Relaxed surfaces of Hf3RhO (Cmcm)

Miller indices refer to the conventional cell with roughly a = 3.3 Å, b = 10.8 Å, c = 8.8 Å. A slab's termination, or an adsorbate's site, needn't be the most stable one. Unless it was free, the lattice is the bulk crystal's, which may come from another functional.

A (010) slab (36 Hf, 12 O and 12 Rh atoms), relaxed in PBEsol:
60
Lattice="6.598 0 0 0 8.782 0 0 0 31.4576" pbc="T T F"
O 0 3.853 7.71
O 3.299 3.853 7.71
Hf 0 1.908 8.39
Hf 3.299 1.908 8.39
Hf 1.649 4.694 8.698
Hf 4.948 4.694 8.698
Hf 1.649 8.106 9.136
Hf 4.948 8.106 9.136
Rh 0 6.373 10.114
Rh 3.299 6.373 10.114
Rh 1.649 2.344 10.29
Rh 4.948 2.344 10.29
Hf 0 0.527 11.456
Hf 3.299 0.527 11.456
Hf 0 4.079 11.526
Hf 3.299 4.079 11.526
Hf 1.649 6.771 12.353
Hf 4.948 6.771 12.353
O 1.649 0.152 13.028
O 4.948 0.152 13.028
O 1.649 4.53 12.985
O 4.948 4.53 12.985
Hf 1.649 2.32 13.576
Hf 4.948 2.32 13.576
Hf 0 5.031 14.457
Hf 3.299 5.031 14.457
Hf 0 8.396 14.483
Hf 3.299 8.396 14.483
Rh 0 2.328 15.725
Rh 3.299 2.328 15.725
Rh 1.649 6.719 15.732
Rh 4.948 6.719 15.732
Hf 1.649 0.64 17.001
Hf 4.948 0.64 17.001
Hf 1.649 4.005 16.975
Hf 4.948 4.005 16.975
Hf 0 6.711 17.882
Hf 3.299 6.711 17.882
O 0 4.543 18.429
O 3.299 4.543 18.429
O 0 0.139 18.472
O 3.299 0.139 18.472
Hf 0 2.38 19.105
Hf 3.299 2.38 19.105
Hf 1.649 8.47 19.932
Hf 4.948 8.47 19.932
Hf 1.649 4.918 20.001
Hf 4.948 4.918 20.001
Rh 0 6.735 21.167
Rh 3.299 6.735 21.167
Rh 1.649 1.982 21.343
Rh 4.948 1.982 21.343
Hf 0 3.715 22.322
Hf 3.299 3.715 22.322
Hf 0 0.303 22.759
Hf 3.299 0.303 22.759
Hf 1.649 6.299 23.068
Hf 4.948 6.299 23.068
O 1.649 8.244 23.747
O 4.948 8.244 23.747

A (010) slab (18 Hf, 6 O and 6 Rh atoms), relaxed in PBEsol with the first 14 atoms held:
30
Lattice="3.299 0 0 0 8.782 0 0 0 30.8413" pbc="T T F"
Hf 1.649 6.587 12.37
O 1.649 0 12.986
O 1.649 4.391 12.986
Hf 1.649 2.196 13.602
Hf 0 4.893 14.475
Hf 0 8.28 14.475
Rh 0 2.196 15.746
Rh 1.649 6.587 15.711
Hf 1.649 0.502 16.982
Hf 1.649 3.889 16.982
Hf 0 6.587 17.855
O 0 0 18.472
O 0 4.391 18.472
Hf 0 2.196 19.088
O 0 0.219 7.79
O 0 4.172 7.79
Hf 0 2.196 8.333
Hf 1.649 4.953 8.822
Hf 1.649 8.22 8.822
Rh 1.649 2.196 10.231
Rh 0 6.587 10.218
Hf 0 0.441 11.509
Hf 0 3.95 11.509
Hf 1.649 4.799 19.961
Hf 1.649 8.374 19.961
Rh 0 6.587 21.087
Rh 1.649 2.196 21.395
Hf 0 0.475 22.469
Hf 0 3.916 22.469
Hf 1.649 6.587 23.047

A (130) slab (30 Hf, 10 O and 10 Rh atoms), relaxed in PBEsol:
50
Lattice="7.388 0 0 0 8.782 0 0 0 26.0466" pbc="T T F"
Rh 6.085 2.196 7.684
Hf 1.339 2.196 7.889
O 1.877 0.005 7.984
Hf 4.029 0.466 7.978
Hf 4.029 3.925 7.978
O 1.877 4.386 7.984
Hf 7.055 4.892 8.43
Hf 7.055 8.281 8.43
Hf 2.271 6.587 8.643
Rh 5.054 6.587 8.7
Rh 3.907 2.196 9.861
Hf 6.622 2.196 10.165
Hf 1.859 0.485 10.37
Hf 1.859 3.906 10.37
O 7.029 4.419 10.589
O 7.029 8.754 10.589
Hf 4.824 4.904 10.805
Hf 4.824 8.269 10.805
Hf 0.144 6.587 10.99
Rh 2.818 6.587 11.212
Rh 1.657 2.196 12.396
Hf 4.364 2.196 12.583
Hf 7.031 0.49 12.798
Hf 7.031 3.901 12.798
O 4.832 0 13.023
O 4.832 4.391 13.023
Hf 2.634 4.881 13.249
Hf 2.634 8.292 13.249
Hf 5.301 6.587 13.463
Rh 0.62 6.587 13.65
Rh 6.847 2.196 14.834
Hf 2.133 2.196 15.057
Hf 4.841 0.513 15.242
Hf 4.841 3.878 15.242
O 2.636 0.028 15.458
O 2.636 4.363 15.458
Hf 0.418 4.876 15.676
Hf 0.418 8.297 15.676
Hf 3.043 6.587 15.882
Rh 5.758 6.587 16.186
Rh 4.611 2.196 17.346
Hf 0.006 2.196 17.404
Hf 2.609 0.501 17.617
Hf 2.609 3.89 17.617
O 0.4 4.396 18.063
Hf 5.635 4.857 18.069
Hf 5.635 8.316 18.069
O 0.4 8.777 18.063
Hf 0.938 6.587 18.157
Rh 3.58 6.587 18.363

A (150) slab (36 Hf, 12 O and 12 Rh atoms), relaxed in PBEsol:
60
Lattice="8.782 0 0 0 9.9053 0 0 0 25.9625" pbc="T T F"
O 4.778 6.489 7.675
Hf 3.955 4.617 7.864
Hf 0.538 4.502 8.016
Rh 2.209 2.577 8.131
Hf 6.68 6.149 8.364
Rh 6.516 3.689 8.747
Hf 2.149 0.11 8.976
Hf 4.796 1.837 9.142
Hf 8.304 1.869 9.171
O 0.021 9.574 9.233
O 4.378 9.596 9.181
Hf 3.933 7.464 9.369
Hf 0.529 7.402 9.572
Rh 2.312 5.337 9.739
Hf 6.619 9.319 9.846
Hf 2.133 2.782 10.692
Hf 4.925 4.645 10.836
Hf 8.232 4.653 10.812
Rh 6.487 6.856 10.773
O 4.386 2.44 11.174
O 8.698 2.418 11.217
Rh 2.224 7.946 11.407
Hf 3.82 0.237 11.542
Hf 0.532 0.22 11.569
Hf 6.536 2.017 11.78
Rh 6.549 9.319 12.449
Hf 2.137 5.468 12.481
Hf 8.331 7.389 12.647
Hf 4.738 7.385 12.656
O 4.328 5.197 12.965
O 8.719 5.208 12.998
Hf 0.347 3.019 13.306
Hf 3.94 3.016 13.315
Rh 2.158 1.086 13.513
Hf 6.528 4.937 13.482
Hf 2.145 8.388 14.182
Hf 4.923 0.279 14.394
Hf 8.212 0.262 14.421
Rh 6.615 2.459 14.556
O 4.307 7.987 14.746
O 8.777 7.965 14.788
Hf 0.534 5.76 15.126
Rh 2.096 3.548 15.19
Hf 3.841 5.751 15.151
Hf 6.524 7.623 15.271
Hf 2.228 1.086 16.117
Rh 6.703 5.068 16.224
Hf 4.92 3.002 16.39
Hf 8.324 2.941 16.594
O 4.412 0.831 16.729
O 8.769 0.809 16.782
Hf 3.913 8.536 16.791
Hf 0.405 8.568 16.82
Hf 6.54 0.389 16.987
Rh 2.125 6.716 17.216
Hf 2.289 4.255 17.599
Rh 6.6 7.828 17.832
Hf 4.929 5.902 17.947
Hf 8.346 5.788 18.099
O 0.387 3.915 18.288

A (001) slab (24 Hf, 8 O and 8 Rh atoms), relaxed in PBEsol:
40
Lattice="5.7285 0 0 -1.8999 6.3185 0 0 0 32.564" pbc="T T F"
O 4.905 1.469 7.712
Hf 3.359 2.711 8.199
Hf 2.393 5.91 8.184
Hf 0.113 1.767 9.623
Rh 1.655 3.957 9.694
Hf -0.862 4.895 9.73
Rh 2.591 0.759 9.755
Hf 3.375 2.726 11.408
Hf 2.428 5.908 11.415
O -0.465 1.584 11.854
O 4.296 4.732 11.893
Hf 1.427 0.432 12.397
Hf 0.485 3.586 12.394
Hf 4.666 1.402 14.087
Rh 2.128 2.366 14.079
Hf 3.716 4.563 14.083
Rh 1.181 5.518 14.086
Hf 1.425 0.429 15.782
Hf 0.474 3.587 15.785
O 5.252 1.579 16.281
O -1.423 4.74 16.283
Hf 3.354 2.732 16.779
Hf 2.403 5.89 16.782
Rh 2.647 0.8 18.478
Hf 0.113 1.756 18.481
Rh 1.701 3.952 18.485
Hf -0.837 4.916 18.477
Hf 3.344 2.732 20.17
Hf 2.402 5.886 20.167
O -0.467 1.586 20.671
O 4.294 4.735 20.71
Hf 1.401 0.411 21.149
Hf 0.454 3.592 21.156
Hf 4.69 1.423 22.834
Rh 1.238 5.56 22.809
Rh 2.173 2.362 22.87
Hf 3.716 4.551 22.941
Hf 1.435 0.408 24.38
Hf 0.47 3.608 24.365
O -1.076 4.849 24.852
